Relaxed structures from a DFT study of the etch step (*Si)3Si(CH3) + HF(g) + H2O(g) → (*Si)2SiF(CH3) + *SiH + H2O(g) (HF breaking the Si-Si back bond, with H2O as the proton's relay) on Si(111), with one CH3 on each top Si atom

They can include metastable forms, forms that only their symmetry keeps from distorting, and reference structures, such as a clean host or a free molecule. Many lattices were held, and may come from another functional. Learned potentials proposed many of the starting structures, and made any amorphous part.

A slab (9 C, 36 H and 54 Si atoms), relaxed in r2SCAN+rVV10 with the first 27 atoms held:
99
Lattice="11.531 0 0 -5.7655 9.9861 0 0 0 30" pbc="T T F"
H 1.919 1.111 6
H 5.762 1.111 6
H 9.606 1.111 6
H -0.003 4.44 6
H 3.841 4.44 6
H 7.684 4.44 6
H -1.925 7.769 6
H 1.919 7.769 6
H 5.762 7.769 6
Si 1.922 1.11 7.496
Si 5.765 1.11 7.496
Si 9.609 1.11 7.496
Si 0 4.438 7.496
Si 3.844 4.438 7.496
Si 7.687 4.438 7.496
Si -1.922 7.767 7.496
Si 1.922 7.767 7.496
Si 5.766 7.767 7.496
Si 0 0 8.28
Si 3.844 0 8.28
Si 7.687 0 8.28
Si -1.922 3.329 8.28
Si 1.922 3.329 8.28
Si 5.766 3.329 8.28
Si -3.844 6.657 8.28
Si 0 6.657 8.28
Si 3.844 6.657 8.28
Si -0.001 0 10.627
Si 3.843 0.001 10.627
Si 7.686 0 10.627
Si -1.923 3.329 10.627
Si 1.921 3.329 10.627
Si 5.765 3.33 10.627
Si -3.844 6.658 10.627
Si -0.001 6.658 10.627
Si 3.842 6.658 10.627
Si 0 2.218 11.41
Si 3.844 2.22 11.41
Si 7.687 2.219 11.409
Si -1.922 5.548 11.41
Si 1.921 5.548 11.41
Si 5.765 5.55 11.41
Si -3.844 8.877 11.411
Si -0.001 8.877 11.41
Si 3.843 8.877 11.41
Si -0.001 2.217 13.758
Si 3.842 2.217 13.758
Si 7.687 2.216 13.757
Si -1.922 5.546 13.758
Si 1.921 5.546 13.758
Si 5.765 5.546 13.757
Si -3.845 8.874 13.759
Si -0.001 8.874 13.758
Si 3.843 8.875 13.758
Si 1.92 1.107 14.546
Si 5.765 1.107 14.545
Si 9.608 1.107 14.547
Si -0.001 4.435 14.546
Si 3.843 4.436 14.546
Si 7.687 4.436 14.544
Si -1.922 7.764 14.547
Si 1.921 7.764 14.547
Si 5.765 7.764 14.547
C 7.686 4.437 16.449
C 1.92 1.108 16.452
C 5.766 1.108 16.45
C 9.608 1.11 16.452
C 0 4.437 16.452
C 3.842 4.437 16.451
C -1.921 7.766 16.452
C 1.922 7.767 16.452
C 5.765 7.766 16.452
H 2.524 0.287 16.845
H 6.377 0.292 16.843
H 10.219 0.293 16.845
H 0.906 0.997 16.843
H 4.753 0.988 16.843
H 8.595 0.992 16.844
H 2.33 2.043 16.842
H 6.168 2.047 16.841
H 10.012 2.048 16.841
H 0.599 3.612 16.845
H 4.45 3.618 16.844
H 8.291 3.617 16.843
H -1.015 4.333 16.845
H 2.829 4.321 16.843
H 6.672 4.324 16.84
H 0.417 5.37 16.842
H 4.248 5.373 16.842
H 8.094 5.373 16.84
H -1.313 6.947 16.844
H 2.527 6.945 16.845
H 6.375 6.949 16.845
H -2.935 7.65 16.845
H 4.751 7.648 16.845
H 0.908 7.655 16.844
H -1.515 8.703 16.841
H 2.332 8.702 16.842
H 6.169 8.704 16.841

A slab (9 C, 1 F, 39 H, 1 O and 54 Si atoms), relaxed in r2SCAN+rVV10 with the first 27 atoms held:
104
Lattice="11.531 0 0 -5.7655 9.9861 0 0 0 30" pbc="T T F"
H 1.919 1.111 6
H 5.762 1.111 6
H 9.606 1.111 6
H -0.003 4.44 6
H 3.841 4.44 6
H 7.684 4.44 6
H -1.925 7.769 6
H 1.919 7.769 6
H 5.762 7.769 6
Si 1.922 1.11 7.496
Si 5.765 1.11 7.496
Si 9.609 1.11 7.496
Si 0 4.438 7.496
Si 3.844 4.438 7.496
Si 7.687 4.438 7.496
Si -1.922 7.767 7.496
Si 1.922 7.767 7.496
Si 5.766 7.767 7.496
Si 0 0 8.28
Si 3.844 0 8.28
Si 7.687 0 8.28
Si -1.922 3.329 8.28
Si 1.922 3.329 8.28
Si 5.766 3.329 8.28
Si -3.844 6.657 8.28
Si 0 6.657 8.28
Si 3.844 6.657 8.28
Si -0.009 0.014 10.629
Si 7.695 0.013 10.629
Si -1.923 3.345 10.623
Si 1.929 3.334 10.629
Si 5.754 3.328 10.63
Si 0.029 6.634 10.649
Si 7.657 6.632 10.647
Si 3.843 6.669 10.648
Si -1.926 9.911 10.57
Si 3.839 2.127 11.27
Si -0.001 2.24 11.405
Si 7.689 2.238 11.405
Si -1.923 5.559 11.423
Si -3.856 8.868 11.38
Si 0.009 8.871 11.376
Si 3.844 8.889 11.443
Si 1.962 5.54 11.501
Si 5.725 5.537 11.496
Si 3.846 2.124 13.567
H 3.845 3.624 13.611
Si -0.002 2.289 13.75
Si -3.819 8.96 13.711
Si -0.025 8.951 13.705
Si 7.693 2.287 13.75
Si -1.923 5.594 13.774
Si 3.84 8.934 13.804
Si 1.929 5.635 13.893
Si 5.769 5.65 13.883
Si 1.924 1.186 14.512
Si 5.769 1.179 14.499
Si -1.922 7.826 14.528
Si 9.613 1.182 14.552
Si -0.004 4.493 14.596
Si 7.691 4.491 14.599
Si 1.859 7.895 14.576
Si 5.827 7.902 14.578
Si 3.857 5.032 15.143
F 3.912 3.538 15.868
C 1.935 1.224 16.412
C 5.724 1.274 16.394
C -1.902 7.801 16.429
C 9.644 1.192 16.455
C 7.7 4.438 16.502
C -0.018 4.482 16.497
C 1.618 8.107 16.462
C 6.064 8.057 16.467
H 0.684 8.638 16.642
H 5.868 2.311 16.703
H -4.7 8.802 16.674
H 10.299 0.404 16.835
H 2.601 0.466 16.831
H 6.514 0.675 16.848
H 4.762 0.939 16.787
H 0.932 1.04 16.803
H 10.02 2.143 16.836
H 2.265 2.198 16.774
C 3.828 5.89 16.817
H 3.767 6.97 16.79
H -1.133 7.118 16.795
H -2.863 7.469 16.825
H -1.692 8.791 16.842
H 8.647 1.031 16.871
H 8.285 3.593 16.873
H 0.677 3.741 16.899
H -1.014 4.272 16.895
H 6.685 4.333 16.896
H 8.128 5.353 16.919
H 0.285 5.461 16.876
H 6.39 7.108 16.898
H 2.425 8.687 16.916
H 1.562 7.155 16.989
H 5.158 8.357 16.993
H 2.97 5.504 17.378
H 4.719 5.604 17.382
H 4.047 3.253 17.806
O 4.021 3.278 18.771
H 4.273 2.39 19.042

A slab (9 C, 1 F, 39 H, 1 O and 54 Si atoms), relaxed in r2SCAN+rVV10 with the first 27 atoms held:
104
Lattice="11.531 0 0 -5.7655 9.9861 0 0 0 30" pbc="T T F"
H 1.919 1.111 6
H 5.762 1.111 6
H 9.606 1.111 6
H -0.003 4.44 6
H 3.841 4.44 6
H 7.684 4.44 6
H -1.925 7.769 6
H 1.919 7.769 6
H 5.762 7.769 6
Si 1.922 1.11 7.496
Si 5.765 1.11 7.496
Si 9.609 1.11 7.496
Si 0 4.438 7.496
Si 3.844 4.438 7.496
Si 7.687 4.438 7.496
Si -1.922 7.767 7.496
Si 1.922 7.767 7.496
Si 5.766 7.767 7.496
Si 0 0 8.28
Si 3.844 0 8.28
Si 7.687 0 8.28
Si -1.922 3.329 8.28
Si 1.922 3.329 8.28
Si 5.766 3.329 8.28
Si -3.844 6.657 8.28
Si 0 6.657 8.28
Si 3.844 6.657 8.28
Si -0.001 0.002 10.627
Si 3.842 0.001 10.627
Si 7.687 0 10.627
Si -1.922 3.329 10.628
Si 1.919 3.331 10.627
Si 5.764 3.33 10.627
Si -3.843 6.658 10.627
Si -0.001 6.657 10.626
Si 3.843 6.658 10.627
Si 0 2.22 11.414
Si 3.842 2.221 11.408
Si 7.687 2.22 11.41
Si -1.922 5.548 11.413
Si 1.921 5.55 11.412
Si 5.766 5.55 11.409
Si -3.845 8.877 11.41
Si -0.001 8.877 11.408
Si 3.844 8.877 11.411
Si 0.001 2.221 13.763
Si 3.838 2.224 13.754
Si 7.693 2.223 13.758
Si -1.919 5.545 13.762
Si 1.918 5.547 13.76
Si 5.764 5.55 13.756
Si -3.845 8.878 13.758
Si 0 8.871 13.757
Si 3.843 8.878 13.759
Si 5.766 1.11 14.524
Si 9.612 1.11 14.55
Si 3.843 4.444 14.544
Si 7.686 4.442 14.548
Si -1.924 7.766 14.546
Si 1.924 7.767 14.549
Si 5.765 7.769 14.548
Si 1.922 1.109 14.55
Si 0.002 4.437 14.561
C 5.733 1.115 16.44
C 3.851 4.454 16.445
C 1.923 1.113 16.453
C 9.608 1.115 16.455
C 0.002 4.447 16.462
C 7.683 4.439 16.454
C -1.924 7.767 16.452
C 1.917 7.778 16.453
C 5.765 7.774 16.453
H 2.531 0.293 16.847
H 0.911 0.994 16.85
H 4.696 0.975 16.764
H 8.591 1.015 16.845
H 10.029 2.044 16.847
H 6.113 2.069 16.82
H 8.285 3.616 16.846
H 4.494 3.66 16.833
H 6.668 4.335 16.846
H 0.399 5.39 16.848
H 4.237 5.402 16.83
H 8.097 5.371 16.847
H -1.321 6.944 16.845
H 6.369 6.952 16.848
H -2.939 7.657 16.843
H 0.901 7.671 16.842
H 4.751 7.663 16.846
H -1.514 8.701 16.844
H 2.331 8.714 16.84
H 6.175 8.71 16.841
H 6.341 0.307 16.856
H 10.201 0.287 16.851
H 2.313 2.052 16.852
H 0.617 3.645 16.878
H -1.012 4.328 16.853
H 2.854 4.304 16.863
H 2.514 6.956 16.856
H 4.838 1.849 18.521
F 2.139 3.296 19.071
H 3.012 2.926 19.16
O 4.485 2.251 19.327
H 4.495 1.552 19.989

A slab (9 C, 1 F, 39 H, 1 O and 54 Si atoms), relaxed in r2SCAN+rVV10 with the first 27 atoms held:
104
Lattice="11.531 0 0 -5.7655 9.9861 0 0 0 30" pbc="T T F"
H 1.919 1.111 6
H 5.762 1.111 6
H 9.606 1.111 6
H -0.003 4.44 6
H 3.841 4.44 6
H 7.684 4.44 6
H -1.925 7.769 6
H 1.919 7.769 6
H 5.762 7.769 6
Si 1.922 1.11 7.496
Si 5.765 1.11 7.496
Si 9.609 1.11 7.496
Si 0 4.438 7.496
Si 3.844 4.438 7.496
Si 7.687 4.438 7.496
Si -1.922 7.767 7.496
Si 1.922 7.767 7.496
Si 5.766 7.767 7.496
Si 0 0 8.28
Si 3.844 0 8.28
Si 7.687 0 8.28
Si -1.922 3.329 8.28
Si 1.922 3.329 8.28
Si 5.766 3.329 8.28
Si -3.844 6.657 8.28
Si 0 6.657 8.28
Si 3.844 6.657 8.28
Si -0.001 0 10.626
Si 3.844 0 10.626
Si 7.687 0 10.627
Si -1.922 3.328 10.627
Si 1.92 3.329 10.627
Si 5.764 3.328 10.626
Si -3.844 6.657 10.627
Si 0 6.657 10.627
Si 3.841 6.658 10.627
Si 0 2.218 11.411
Si 3.842 2.218 11.41
Si 7.687 2.219 11.41
Si -1.922 5.547 11.411
Si 1.921 5.547 11.413
Si 5.765 5.547 11.407
Si -3.843 8.877 11.407
Si 0 8.876 11.411
Si 3.843 8.876 11.411
Si -0.001 2.217 13.759
Si 3.843 2.217 13.757
Si 7.686 2.216 13.758
Si -1.918 5.546 13.759
Si 1.922 5.547 13.761
Si 5.761 5.547 13.754
Si -3.842 8.877 13.754
Si 0.004 8.872 13.758
Si 3.833 8.878 13.759
Si 1.922 1.107 14.547
Si 5.764 1.105 14.545
Si 9.609 1.108 14.549
Si 3.843 4.434 14.549
Si 7.687 4.438 14.537
Si -1.92 7.765 14.544
Si 5.761 7.771 14.529
Si 0.003 4.434 14.551
Si 1.921 7.762 14.56
C 7.672 4.434 16.45
C 5.799 7.748 16.437
C -1.912 7.761 16.45
C 1.924 1.098 16.451
C 5.768 1.101 16.45
C 9.611 1.107 16.454
C 0.003 4.428 16.455
C 3.85 4.428 16.451
C 1.926 7.768 16.459
H 6.468 6.939 16.747
H 2.531 0.274 16.838
H 6.365 0.273 16.84
H 10.207 0.28 16.846
H 0.91 0.982 16.844
H 4.753 0.999 16.845
H 8.597 1.001 16.847
H 2.332 2.03 16.85
H 6.187 2.031 16.843
H 10.029 2.038 16.846
H 0.592 3.593 16.841
H 4.462 3.607 16.836
H 8.258 3.603 16.849
H -1.013 4.329 16.847
H 6.643 4.332 16.808
H 8.092 5.364 16.844
H -1.31 6.934 16.837
H -2.925 7.657 16.846
H -1.494 8.691 16.844
H 2.331 8.706 16.848
H 6.184 8.689 16.838
H 2.842 4.309 16.856
H 0.431 5.351 16.855
H 4.243 5.365 16.853
H 2.529 6.958 16.876
H 4.811 7.564 16.867
H 0.912 7.658 16.854
H 6.416 6.756 18.806
H 6.376 5.236 18.949
F 3.54 6.471 19.153
H 4.459 6.261 19.293
O 6.071 6.05 19.368

A slab (9 C, 1 F, 39 H, 1 O and 54 Si atoms), relaxed in r2SCAN+rVV10 with the first 27 atoms held:
104
Lattice="11.531 0 0 -5.7655 9.9861 0 0 0 30" pbc="T T F"
H 1.919 1.111 6
H 5.762 1.111 6
H 9.606 1.111 6
H -0.003 4.44 6
H 3.841 4.44 6
H 7.684 4.44 6
H -1.925 7.769 6
H 1.919 7.769 6
H 5.762 7.769 6
Si 1.922 1.11 7.496
Si 5.765 1.11 7.496
Si 9.609 1.11 7.496
Si 0 4.438 7.496
Si 3.844 4.438 7.496
Si 7.687 4.438 7.496
Si -1.922 7.767 7.496
Si 1.922 7.767 7.496
Si 5.766 7.767 7.496
Si 0 0 8.28
Si 3.844 0 8.28
Si 7.687 0 8.28
Si -1.922 3.329 8.28
Si 1.922 3.329 8.28
Si 5.766 3.329 8.28
Si -3.844 6.657 8.28
Si 0 6.657 8.28
Si 3.844 6.657 8.28
Si 0 -0.001 10.627
Si 3.843 -0.001 10.627
Si 7.688 -0.001 10.627
Si -1.921 3.328 10.627
Si 1.919 3.329 10.627
Si 5.764 3.329 10.626
Si -3.842 6.656 10.626
Si 0 6.656 10.626
Si 3.843 6.657 10.627
Si 0 2.217 11.413
Si 3.842 2.218 11.408
Si 7.687 2.218 11.409
Si -1.92 5.546 11.413
Si 1.922 5.547 11.412
Si 5.767 5.548 11.409
Si -3.844 8.874 11.409
Si 0 8.875 11.408
Si 3.844 8.875 11.411
Si 0.001 2.214 13.761
Si 3.839 2.216 13.754
Si 7.694 2.216 13.758
Si -1.917 5.538 13.761
Si 1.919 5.54 13.76
Si 5.765 5.543 13.755
Si -3.844 8.87 13.755
Si 0.001 8.864 13.757
Si 3.845 8.871 13.759
Si 1.922 1.1 14.546
Si 5.767 1.102 14.523
Si 9.613 1.102 14.549
Si 3.844 4.435 14.545
Si 7.688 4.434 14.546
Si -1.923 7.758 14.545
Si 1.925 7.759 14.548
Si 5.767 7.76 14.546
Si 0.004 4.43 14.559
C 1.921 1.093 16.447
C 5.742 1.108 16.439
C 3.856 4.437 16.445
C 5.768 7.758 16.45
C 9.612 1.103 16.454
C 0.008 4.436 16.461
C 7.694 4.429 16.451
C -1.922 7.76 16.451
C 1.919 7.767 16.453
H 2.529 0.272 16.836
H 10.205 0.274 16.847
H 0.908 0.969 16.841
H 4.705 0.984 16.769
H 8.596 1.004 16.846
H 10.035 2.032 16.847
H 6.138 2.058 16.814
H 4.503 3.644 16.828
H 8.294 3.601 16.838
H 0.407 5.377 16.848
H 4.237 5.384 16.836
H 8.117 5.358 16.843
H -1.317 6.939 16.844
H 6.369 6.934 16.841
H -2.936 7.649 16.843
H 4.754 7.649 16.842
H 0.902 7.665 16.842
H -1.513 8.696 16.842
H 2.338 8.699 16.841
H 6.181 8.691 16.842
H 6.341 0.293 16.851
H 2.308 2.03 16.854
H 0.623 3.631 16.872
H -1.005 4.317 16.854
H 2.859 4.279 16.863
H 6.682 4.33 16.852
H 2.512 6.94 16.854
H 4.899 1.853 18.523
F 2.154 3.24 19.096
H 3.042 2.907 19.169
O 4.559 2.312 19.304
H 4.691 1.706 20.04

A slab (9 C, 1 F, 37 H and 54 Si atoms), relaxed in r2SCAN+rVV10 with the first 27 atoms held:
101
Lattice="11.531 0 0 -5.7655 9.9861 0 0 0 30" pbc="T T F"
H 1.919 1.111 6
H 5.762 1.111 6
H 9.606 1.111 6
H -0.003 4.44 6
H 3.841 4.44 6
H 7.684 4.44 6
H -1.925 7.769 6
H 1.919 7.769 6
H 5.762 7.769 6
Si 1.922 1.11 7.496
Si 5.765 1.11 7.496
Si 9.609 1.11 7.496
Si 0 4.438 7.496
Si 3.844 4.438 7.496
Si 7.687 4.438 7.496
Si -1.922 7.767 7.496
Si 1.922 7.767 7.496
Si 5.766 7.767 7.496
Si 0 0 8.28
Si 3.844 0 8.28
Si 7.687 0 8.28
Si -1.922 3.329 8.28
Si 1.922 3.329 8.28
Si 5.766 3.329 8.28
Si -3.844 6.657 8.28
Si 0 6.657 8.28
Si 3.844 6.657 8.28
Si 3.837 0.038 10.647
Si -1.915 3.317 10.629
Si 1.928 3.335 10.631
Si 5.777 3.323 10.646
Si 3.842 6.645 10.63
Si 7.652 6.647 10.649
Si -0.064 6.696 10.569
Si -5.754 9.979 10.624
Si 1.936 9.984 10.629
Si 1.842 5.594 11.269
Si 0.015 2.209 11.407
Si 7.699 2.211 11.441
Si -1.931 5.543 11.377
Si -3.835 8.875 11.424
Si -0.001 8.888 11.38
Si 3.861 8.864 11.405
Si 3.858 2.259 11.495
Si 5.741 5.516 11.499
H 3.146 4.844 13.597
Si 1.845 5.593 13.564
Si -1.833 5.527 13.706
Si 0.064 8.813 13.712
Si 0.062 2.183 13.753
Si 7.745 2.189 13.802
Si 3.907 8.84 13.75
Si -3.798 8.854 13.775
Si 3.937 2.169 13.883
Si 5.853 5.493 13.89
Si 0.072 4.402 14.509
Si -1.866 7.734 14.527
Si 1.99 7.724 14.511
Si 5.857 0.988 14.576
Si 1.972 1.083 14.593
Si 9.677 1.066 14.552
Si 7.844 4.423 14.577
Si 5.822 7.74 14.59
Si 4.36 4.138 15.139
F 3.063 4.862 15.851
C 0.163 4.408 16.404
C 2.003 7.656 16.41
C -1.924 7.751 16.427
C 5.872 0.702 16.467
C 9.649 1.018 16.453
C 1.912 1.149 16.494
C 8.155 4.507 16.464
C 5.808 7.766 16.492
H -2.407 4.973 16.644
H 1.137 4.039 16.724
H 2.68 6.87 16.748
H 0.347 9.645 16.671
H 10.336 0.26 16.836
H 8.649 0.766 16.811
H 2.254 2.129 16.841
H 6.066 3.23 16.818
C 5.109 3.734 16.82
H -0.61 3.772 16.838
H 0.044 5.413 16.812
H -2.881 7.361 16.781
H 1.012 7.433 16.81
H 2.33 8.608 16.832
H -1.813 8.768 16.806
H 2.551 0.387 16.945
H 4.893 0.913 16.903
H 0.896 1.006 16.87
H 9.928 1.98 16.887
H 8.173 3.516 16.922
H 6.483 7.002 16.887
H -1.131 7.144 16.871
H 4.808 7.56 16.881
H 6.141 8.729 16.885
H 6.601 1.321 16.991
H 7.402 5.097 16.985
H 4.392 3.121 17.375
H 5.212 4.68 17.362

A slab (9 C, 1 F, 37 H and 54 Si atoms), relaxed in r2SCAN+rVV10 with the first 27 atoms held:
101
Lattice="11.531 0 0 -5.7655 9.9861 0 0 0 30" pbc="T T F"
H 1.919 1.111 6
H 5.762 1.111 6
H 9.606 1.111 6
H -0.003 4.44 6
H 3.841 4.44 6
H 7.684 4.44 6
H -1.925 7.769 6
H 1.919 7.769 6
H 5.762 7.769 6
Si 1.922 1.11 7.496
Si 5.765 1.11 7.496
Si 9.609 1.11 7.496
Si 0 4.438 7.496
Si 3.844 4.438 7.496
Si 7.687 4.438 7.496
Si -1.922 7.767 7.496
Si 1.922 7.767 7.496
Si 5.766 7.767 7.496
Si 0 0 8.28
Si 3.844 0 8.28
Si 7.687 0 8.28
Si -1.922 3.329 8.28
Si 1.922 3.329 8.28
Si 5.766 3.329 8.28
Si -3.844 6.657 8.28
Si 0 6.657 8.28
Si 3.844 6.657 8.28
Si 3.833 0.04 10.647
Si -1.912 3.315 10.63
Si 1.927 3.338 10.63
Si 5.776 3.318 10.646
Si 3.845 6.646 10.628
Si 7.655 6.641 10.649
Si -0.069 6.697 10.569
Si -5.753 9.979 10.625
Si 1.938 9.982 10.629
Si 1.841 5.599 11.26
Si 0.018 2.209 11.412
Si 7.702 2.208 11.438
Si -1.929 5.539 11.389
Si -3.835 8.868 11.422
Si -0.004 8.892 11.376
Si 3.864 8.863 11.407
Si 3.854 2.26 11.499
Si 5.742 5.51 11.496
H 3.153 4.864 13.577
Si 1.845 5.603 13.552
Si -1.829 5.523 13.724
Si 0.056 8.822 13.706
Si 0.063 2.181 13.76
Si 7.747 2.182 13.797
Si -3.799 8.846 13.772
Si 3.909 8.837 13.753
Si 3.925 2.181 13.891
Si 5.854 5.487 13.885
Si 0.09 4.402 14.515
Si -1.864 7.734 14.532
Si 1.98 7.735 14.507
Si 5.852 0.999 14.572
Si 1.972 1.07 14.594
Si 9.679 1.064 14.556
Si 7.838 4.411 14.574
Si 5.822 7.729 14.59
Si 4.334 4.165 15.135
F 3.071 4.965 15.826
C 0.278 4.44 16.403
C 8.18 4.457 16.442
C -1.894 7.746 16.437
C 1.98 7.708 16.408
C 5.909 0.722 16.464
C 9.69 1.029 16.459
C 1.938 1.067 16.496
C 5.802 7.701 16.493
H 9.148 3.983 16.601
H 1.182 3.898 16.677
H 0.409 9.673 16.669
H 10.314 0.21 16.825
C 5.018 3.738 16.837
H 0.398 5.463 16.764
H 8.264 5.487 16.796
H 2.6 6.889 16.773
H -2.916 7.615 16.801
H 0.973 7.572 16.81
H 2.375 8.648 16.8
H -1.523 8.693 16.83
H 2.582 0.28 16.897
H 0.928 0.907 16.88
H 4.941 0.925 16.928
H 8.684 0.878 16.854
H 2.29 2.025 16.887
H 10.078 1.961 16.876
H 5.873 3.081 16.857
H -0.562 3.988 16.929
H -1.283 6.941 16.853
H 6.47 6.917 16.861
H 4.797 7.48 16.863
H 6.129 8.649 16.927
H 6.65 1.35 16.96
H 7.457 3.942 17.066
H 5.27 4.672 17.348
H 4.21 3.263 17.403

A slab (9 C, 1 F, 37 H and 54 Si atoms), relaxed in r2SCAN+rVV10 with the first 27 atoms held:
101
Lattice="11.531 0 0 -5.7655 9.9861 0 0 0 30" pbc="T T F"
H 1.919 1.111 6
H 5.762 1.111 6
H 9.606 1.111 6
H -0.003 4.44 6
H 3.841 4.44 6
H 7.684 4.44 6
H -1.925 7.769 6
H 1.919 7.769 6
H 5.762 7.769 6
Si 1.922 1.11 7.496
Si 5.766 1.11 7.496
Si 9.609 1.11 7.496
Si 0 4.438 7.496
Si 3.844 4.438 7.496
Si 7.687 4.438 7.496
Si -1.922 7.767 7.496
Si 1.922 7.767 7.496
Si 5.766 7.767 7.496
Si 0 0 8.28
Si 3.844 0 8.28
Si 7.687 0 8.28
Si -1.922 3.329 8.28
Si 1.922 3.329 8.28
Si 5.766 3.329 8.28
Si -3.844 6.658 8.28
Si 0 6.658 8.28
Si 3.844 6.658 8.28
Si 3.837 0.037 10.648
Si 7.702 -0.001 10.63
Si -1.914 3.315 10.629
Si 1.929 3.335 10.631
Si 5.776 3.323 10.647
Si 3.842 6.646 10.629
Si 7.652 6.645 10.649
Si -0.064 6.695 10.569
Si -5.753 9.978 10.624
Si 1.843 5.594 11.269
Si 0.017 2.208 11.407
Si 7.7 2.212 11.442
Si -1.931 5.542 11.377
Si -3.834 8.872 11.424
Si -0.001 8.889 11.381
Si 3.862 8.865 11.405
Si 3.858 2.257 11.497
Si 5.739 5.515 11.5
H 3.149 4.849 13.598
Si 1.844 5.592 13.564
Si -1.835 5.527 13.707
Si 0.063 8.814 13.712
Si 0.062 2.179 13.753
Si 7.746 2.192 13.804
Si 3.905 8.839 13.751
Si -3.799 8.852 13.775
Si 3.937 2.168 13.885
Si 5.846 5.493 13.892
Si 0.072 4.4 14.506
Si -1.865 7.734 14.528
Si 1.988 7.724 14.512
Si 5.859 0.99 14.577
Si 1.974 1.079 14.594
Si 9.676 1.066 14.553
Si 7.839 4.427 14.579
Si 5.82 7.74 14.591
Si 4.349 4.138 15.144
F 3.046 4.851 15.855
C 0.178 4.411 16.398
C -1.907 7.739 16.429
C 2.008 7.672 16.413
C 5.885 0.711 16.468
C 9.662 1.031 16.456
C 1.924 1.114 16.497
C 8.145 4.526 16.466
C 5.801 7.758 16.493
H -2.443 5.04 16.648
H 1.077 3.881 16.712
H 0.394 9.664 16.677
H 10.324 0.251 16.838
H 8.658 0.821 16.829
H 6.063 3.243 16.82
C 5.1 3.735 16.824
H 0.25 5.428 16.79
H 2.636 6.849 16.756
H -2.884 7.41 16.789
H 1.007 7.521 16.823
H 2.4 8.607 16.818
H -1.723 8.741 16.818
H 2.522 0.306 16.925
H 4.901 0.895 16.906
H 0.903 1.018 16.873
H 9.986 1.986 16.876
H 2.322 2.063 16.867
H 8.211 3.535 16.922
H -0.687 3.926 16.852
H 6.493 7.009 16.885
H -1.153 7.072 16.854
H 4.804 7.524 16.874
H 6.106 8.727 16.893
H 6.596 1.354 16.987
H 7.362 5.076 16.987
H 4.391 3.113 17.378
H 5.192 4.681 17.369

A slab (9 C, 1 F, 37 H and 54 Si atoms), relaxed in r2SCAN+rVV10 with the first 27 atoms held:
101
Lattice="11.531 0 0 -5.7655 9.9861 0 0 0 30" pbc="T T F"
H 1.919 1.111 6
H 5.762 1.111 6
H 9.606 1.111 6
H -0.003 4.44 6
H 3.841 4.44 6
H 7.684 4.44 6
H -1.925 7.769 6
H 1.919 7.769 6
H 5.762 7.769 6
Si 1.922 1.11 7.496
Si 5.765 1.11 7.496
Si 9.609 1.11 7.496
Si 0 4.438 7.496
Si 3.844 4.438 7.496
Si 7.687 4.438 7.496
Si -1.922 7.767 7.496
Si 1.922 7.767 7.496
Si 5.766 7.767 7.496
Si 0 0 8.28
Si 3.844 0 8.28
Si 7.687 0 8.28
Si -1.922 3.329 8.28
Si 1.922 3.329 8.28
Si 5.766 3.329 8.28
Si -3.844 6.657 8.28
Si 0 6.657 8.28
Si 3.844 6.657 8.28
Si -0.007 0.013 10.629
Si 7.695 0.014 10.629
Si -1.921 3.345 10.624
Si 1.932 3.333 10.629
Si 5.755 3.329 10.629
Si 0.029 6.634 10.649
Si 7.657 6.632 10.647
Si 3.843 6.669 10.647
Si -1.924 9.91 10.569
Si 3.842 2.125 11.268
Si 0.002 2.24 11.405
Si 7.69 2.238 11.406
Si -1.922 5.559 11.423
Si -3.855 8.868 11.38
Si 0.01 8.872 11.378
Si 3.844 8.89 11.441
Si 1.963 5.54 11.501
Si 5.724 5.537 11.496
Si 3.848 2.131 13.563
H 3.84 3.631 13.59
Si -3.818 8.962 13.712
Si -0.024 8.959 13.707
Si 0.003 2.29 13.75
Si 7.691 2.29 13.752
Si -1.922 5.597 13.774
Si 3.84 8.939 13.803
Si 1.931 5.641 13.893
Si 5.765 5.652 13.884
Si 1.93 1.188 14.512
Si 5.766 1.187 14.507
Si -1.919 7.829 14.528
Si 9.615 1.186 14.55
Si -0.002 4.495 14.592
Si 7.69 4.495 14.594
Si 1.858 7.9 14.576
Si 5.826 7.905 14.575
Si 3.854 5.023 15.146
F 3.89 3.534 15.85
C 1.969 1.222 16.413
C 5.712 1.277 16.4
C -1.897 7.791 16.429
C 9.654 1.192 16.452
C 7.689 4.435 16.498
C -0.009 4.467 16.494
C 1.629 8.11 16.464
C 6.058 8.058 16.466
H 5.757 2.321 16.711
H 0.707 8.658 16.651
H -4.716 8.813 16.677
H 2.601 0.427 16.817
H 10.327 0.416 16.825
H 4.781 0.864 16.795
H 0.963 1.091 16.82
H 10.015 2.149 16.834
H 2.367 2.175 16.762
C 3.831 5.867 16.831
H 3.776 6.947 16.832
H -1.126 7.104 16.786
H -2.857 7.455 16.823
H 6.549 0.744 16.852
H 8.663 1.01 16.874
H 8.269 3.589 16.871
H 0.683 3.711 16.875
H -1.004 4.257 16.893
H 6.667 4.324 16.872
H 8.109 5.35 16.924
H 0.305 5.436 16.889
H 6.393 7.113 16.898
H 2.45 8.674 16.915
H -1.686 8.776 16.852
H 1.557 7.156 16.985
H 5.146 8.349 16.989
H 2.968 5.471 17.376
H 4.726 5.561 17.381
